Relaxed surfaces of CaB2O4 (P21/c)

Miller indices refer to the conventional cell with roughly a = 7.2 Å, b = 7.7 Å, c = 8.9 Å, beta = 94.5°. A slab's termination, or an adsorbate's site, needn't be the most stable one. Unless it was free, the lattice is the bulk crystal's, which may come from another functional.

A (100) slab (32 B, 16 Ca and 64 O atoms), relaxed in r2SCAN with the first 44 atoms held:
112
Lattice="7.6124 0 0 0 8.9681 0 0 0 28.4778" pbc="T T F"
O 0.416 1.747 11.374
O 3.39 6.231 11.374
O 7.157 3.999 11.688
O 4.262 8.483 11.688
O 4.194 3.975 11.774
O 7.224 8.459 11.774
O 5.739 1.407 11.935
O 5.68 5.891 11.935
B 4.344 0.925 12.069
B 7.074 5.409 12.069
B 0.51 3.01 12.175
O 1.91 3.428 12.167
B 3.296 7.494 12.175
O 1.897 7.913 12.167
Ca 1.633 0.846 13.427
Ca 2.173 5.33 13.427
O 3.924 1.223 13.46
O 7.495 5.707 13.46
O 0.118 2.668 13.58
Ca 5.439 3.045 13.613
O 3.689 7.152 13.58
Ca 5.979 7.529 13.613
O 5.716 0.462 14.873
B 4.317 0.881 14.865
O 5.703 4.946 14.873
B 7.102 5.365 14.865
B 0.538 2.966 14.971
B 3.268 7.45 14.971
O 1.932 2.484 15.105
O 1.874 6.968 15.105
O 3.418 4.4 15.266
O 0.388 8.884 15.266
O 0.455 4.375 15.352
O 3.351 8.859 15.352
O 4.222 2.144 15.666
O 7.196 6.628 15.666
B 6.852 0.733 15.772
O 7.251 2.158 15.825
B 3.08 3.06 15.797
B 4.566 5.217 15.772
O 4.167 6.642 15.825
B 0.726 7.544 15.797
Ca 1.913 0.91 16.941
Ca 1.894 5.394 16.941
O 5.672 0.649 7.618
O 5.747 5.134 7.618
O 1.881 2.787 7.775
O 1.925 7.271 7.775
B 4.436 1.068 7.931
B 0.613 3.261 7.941
B 6.983 5.552 7.931
B 3.193 7.745 7.941
O 0.385 0.166 7.976
O 3.365 0.166 7.964
O 0.441 4.65 7.964
O 3.422 4.65 7.976
O 7.204 2.439 8.313
O 4.215 6.923 8.313
B 6.87 0.938 8.368
O 4.169 2.349 8.375
B 3.073 3.354 8.433
B 4.548 5.422 8.368
O 7.249 6.833 8.375
B 0.734 7.838 8.433
Ca 1.874 1.196 9.553
Ca 1.932 5.68 9.553
O 6.466 0.71 9.813
O 4.953 5.194 9.813
O 2.613 3.489 9.901
O 1.193 7.973 9.901
Ca 5.712 2.996 10.072
Ca 5.706 7.48 10.072
B 6.886 0.834 11.245
O 3.441 1.722 11.211
B 4.533 5.318 11.245
O 0.365 6.206 11.211
B 3.036 3.147 11.269
B 0.77 7.631 11.269
O 6.466 0.373 17.139
O 4.952 4.857 17.139
O 2.663 3.204 17.257
O 1.143 7.688 17.257
Ca 5.774 2.729 17.447
Ca 5.645 7.213 17.447
B 6.916 0.552 18.571
B 4.502 5.036 18.571
O 3.398 1.429 18.694
O 0.44 1.478 18.668
B 3.058 2.88 18.657
O 0.409 5.913 18.694
O 3.366 5.962 18.668
B 0.748 7.364 18.657
O 4.219 3.69 19.121
O 7.199 8.174 19.121
O 5.775 1.159 19.24
O 7.133 3.712 19.169
O 5.643 5.643 19.24
O 4.285 8.196 19.169
B 4.411 0.677 19.562
B 0.507 2.685 19.63
O 1.93 3.178 19.567
B 7.008 5.161 19.562
B 3.299 7.169 19.63
O 1.877 7.662 19.567
Ca 1.955 0.799 20.56
Ca 1.851 5.283 20.56
Ca 5.713 2.782 20.849
Ca 5.706 7.266 20.849
O 4.189 0.961 20.951
O 0.247 2.235 20.967
O 7.23 5.445 20.951
O 3.559 6.719 20.967

A (012) slab (48 B, 24 Ca and 96 O atoms), relaxed in r2SCAN:
168
Lattice="7.3613 0 0 0.3615 17.666 0 0 0 26.3649" pbc="T T F"
O 3.675 5.287 7.631
O 2.841 10.489 7.846
O 4.805 13.767 7.785
O 5.66 17.011 7.817
O 3.315 0.541 7.907
O 5.613 3.992 7.866
O 6.175 8.73 7.868
O 7.223 13.714 7.926
O 1.479 15.5 7.86
O 1.802 2.395 8.031
B 4.973 5.119 8.114
O 2.108 7.019 8.087
B 4.666 0.414 8.247
O 0.425 10.531 8.158
B 5.952 14.133 8.326
B 1.099 14.313 8.265
B 2.159 1.178 8.373
B 2.625 5.843 8.387
B 6.548 9.883 8.371
B 1.733 10.091 8.444
Ca 3.684 15.772 8.444
Ca 3.942 8.394 8.599
Ca 3.849 12.127 9.02
Ca 7.174 2.963 9.056
Ca 3.659 3.276 9.142
O 5.312 6.014 9.144
O 5.224 1.296 9.214
Ca 7.483 7.348 9.166
O 1.849 13.552 9.214
O 5.728 10.542 9.34
Ca 7.368 16.741 9.282
O 1.481 0.465 9.38
O 2.267 5.056 9.483
O 1.881 9.242 9.549
O 5.952 14.865 9.542
Ca 7.414 12.216 9.838
O 7.335 5.097 10.022
B 5.91 5.399 10.397
O 3.728 14.413 10.449
B 4.689 1.025 10.647
B 1.315 5.349 10.599
B 2.274 14.235 10.582
B 1.895 1.018 10.718
O 3.287 1.55 10.677
O 5.303 4.077 10.748
O 4.903 8.665 10.714
B 5.882 9.743 10.692
B 5.179 14.369 10.724
O 1.604 15.491 10.665
O 7.22 9.164 10.767
B 1.298 9.597 10.848
O 5.595 12.958 10.864
O 5.085 17.282 10.945
O 1.002 2.172 10.979
O 1.316 6.735 11.027
O 1.371 11.035 11.12
O 5.821 6.415 11.416
O 3.644 11.698 11.39
O 5.478 1.782 11.592
O 1.644 4.469 11.714
B 4.881 7.53 11.716
O 1.825 13.32 11.651
O 7.327 16.848 11.667
O 2.168 17.659 11.735
O 3.537 7.007 11.826
O 5.758 10.716 11.763
B 5.045 11.984 11.828
B 1.396 16.401 11.794
B 5.619 3.228 11.926
O 1.948 8.894 11.926
B 2.277 11.91 11.894
O 5.553 15.124 11.897
B 5.889 16.558 11.936
B 1.049 3.184 12.036
B 2.147 7.437 11.981
O 6.989 3.408 12.481
O 4.696 3.523 13.039
O 5.352 8.12 13.01
Ca 3.48 0.916 13.06
Ca 7.144 1.063 13.087
Ca 3.771 9.89 13.075
O 1.734 15.728 13.055
O 1.817 2.6 13.19
Ca 7.126 5.669 13.15
Ca 7.235 9.467 13.215
O 5.183 12.536 13.175
Ca 3.229 5.246 13.29
O 2.304 11.613 13.326
Ca 7.217 14.073 13.278
Ca 3.52 14.22 13.305
O 5.627 17.074 13.309
O 1.648 7.016 13.355
O 7.372 11.728 13.884
B 5.951 11.952 14.329
O 5.052 6.242 14.439
B 4.853 7.699 14.384
B 1.38 11.908 14.438
B 1.473 16.244 14.429
O 1.447 0.012 14.468
B 1.955 3.152 14.537
B 4.723 3.226 14.471
O 3.463 8.129 14.539
O 1.242 4.42 14.602
B 2.119 7.606 14.649
O 5.193 15.143 14.63
B 5.965 16.401 14.571
O 5.175 1.816 14.714
O 5.356 10.667 14.651
O 7.396 15.954 14.698
O 1.522 13.354 14.773
O 1.179 8.721 14.948
O 3.356 3.438 14.975
O 5.629 4.101 15.245
O 5.684 8.401 15.337
O 5.998 12.964 15.386
O 2.276 15.52 15.42
O 1.405 2.178 15.501
B 5.702 5.539 15.517
B 1.821 0.767 15.641
O 7.141 5.972 15.598
O 1.697 11.059 15.617
B 5.105 14.118 15.647
B 1.118 5.393 15.673
O 2.097 6.471 15.651
O 3.713 13.586 15.688
B 2.311 14.111 15.718
O 5.757 17.311 15.7
B 4.725 0.901 15.783
B 5.684 9.787 15.766
O 3.272 0.723 15.916
B 1.09 9.737 15.968
O 7.026 10.039 16.343
Ca 6.947 2.92 16.527
O 1.048 0.271 16.823
O 5.119 5.894 16.816
O 4.733 10.08 16.882
O 1.272 4.594 17.025
O 5.519 14.671 16.985
Ca 7.355 16.061 17.082
O 5.151 1.584 17.151
Ca 6.878 7.789 17.199
O 1.688 9.123 17.22
Ca 3.341 11.86 17.223
O 1.776 13.84 17.15
Ca 3.151 3.009 17.345
Ca 7.188 12.173 17.309
Ca 3.058 6.742 17.766
B 5.267 5.045 17.921
Ca 3.678 17.03 17.921
B 1.048 1.003 18.038
B 0.452 5.253 17.994
B 4.375 9.293 17.978
B 4.841 13.958 17.992
B 5.9 0.823 18.1
B 2.334 14.722 18.118
O 6.575 4.605 18.207
O 4.891 8.117 18.277
B 2.027 10.017 18.251
O 5.197 12.741 18.334
O 7.139 1.422 18.439
O 4.159 4.647 18.519
O 0.825 6.406 18.497
O 1.387 11.144 18.499
O 3.685 14.595 18.457
O 1.701 15.791 18.548
O 5.882 17.302 18.505
O 2.195 1.369 18.58
O 3.325 9.849 18.734

A (10-1) slab (32 B, 16 Ca and 64 O atoms), relaxed in r2SCAN with the first 46 atoms held:
112
Lattice="7.6124 0 0 0 11.3707 0 0 0 27.7473" pbc="T T F"
O 2.655 9.621 11.536
O 5.68 1.386 11.563
Ca 5.979 3.72 11.783
B 7.074 1.105 11.977
O 3.689 3.411 12.001
B 6.852 6.774 12.024
Ca 5.719 9.349 12.045
O 0.388 5.823 12.167
O 3.351 5.86 12.249
O 7.157 11.154 12.598
O 4.194 11.191 12.679
O 7.495 2.232 12.845
Ca 1.913 7.665 12.802
B 3.046 10.241 12.823
B 3.268 4.538 12.87
Ca 2.173 1.923 13.064
O 1.874 4.258 13.284
O 6.461 7.393 13.311
O 1.91 11.029 13.333
B 0.726 5.145 13.439
B 0.51 10.715 13.609
O 3.445 9.12 13.704
O 0.416 9.233 13.816
O 7.196 4.361 13.932
O 4.167 4.475 14.044
B 7.102 2.88 14.138
B 6.886 8.45 14.308
O 5.703 2.566 14.414
O 1.151 6.201 14.436
O 5.739 9.337 14.464
Ca 5.439 0.301 14.683
B 4.566 3.354 14.924
Ca 5.7 5.93 14.945
B 4.344 9.057 14.878
O 0.118 11.363 14.902
O 0.455 2.441 15.149
O 3.418 2.403 15.068
O 4.262 7.734 15.499
O 7.224 7.772 15.58
Ca 1.894 4.245 15.702
B 0.76 6.821 15.723
O 3.924 10.183 15.746
B 0.538 1.119 15.77
Ca 1.633 9.875 15.965
O 1.932 0.838 16.184
O 4.957 3.974 16.212
O 6.976 2.752 7.763
O 3.974 11.115 8.262
O 7.389 11.133 8.367
Ca 5.658 1.104 8.565
B 6.778 3.635 8.668
O 5.83 4.676 8.658
O 5.762 9.356 8.718
B 7.047 9.909 8.775
Ca 5.512 7.089 8.992
O 0.115 6.799 9.084
B 4.48 10.133 9.11
B 4.568 4.426 9.196
O 3.741 5.455 9.305
O 3.457 9.088 9.331
Ca 1.935 11.024 9.338
O 0.466 9.192 9.373
O 4.41 3.132 9.708
B 0.505 7.855 9.921
O 7.435 3.539 9.977
Ca 1.592 5.432 9.969
O 2.044 3.083 10.221
B 0.789 2.56 10.322
O 4.971 10.795 10.427
O 1.912 7.629 10.473
B 3.008 8.581 10.557
B 3.393 2.696 10.691
O 0.481 1.322 10.81
O 3.393 1.273 10.9
O 4.229 7.756 11.147
O 7.178 7.854 11.145
B 4.553 0.47 11.354
O 5.654 5.957 11.589
B 4.388 6.502 11.632
B 3.224 7.093 16.115
O 1.958 7.638 16.158
B 3.059 1.754 16.394
O 0.435 5.741 16.602
O 3.383 5.839 16.6
O 4.22 0.951 16.847
O 7.131 0.902 16.938
B 4.219 10.899 17.056
B 4.605 5.013 17.19
O 2.642 2.799 17.32
O 5.7 5.965 17.275
B 6.824 11.035 17.425
O 5.569 10.512 17.526
B 7.107 5.739 17.826
Ca 6.021 8.162 17.778
O 0.177 10.056 17.77
O 3.202 10.462 18.039
Ca 5.677 2.571 18.409
O 7.146 4.403 18.374
O 4.155 4.507 18.416
O 3.871 8.139 18.442
B 3.133 3.462 18.637
B 3.045 9.168 18.552
O 7.498 6.796 18.663
Ca 2.101 6.506 18.756
B 0.565 3.685 18.972
O 1.851 4.239 19.03
O 1.782 8.919 19.089
B 0.834 9.96 19.079
Ca 1.954 1.12 19.183
O 0.223 2.462 19.38
O 3.639 2.479 19.485
O 0.636 10.843 19.984
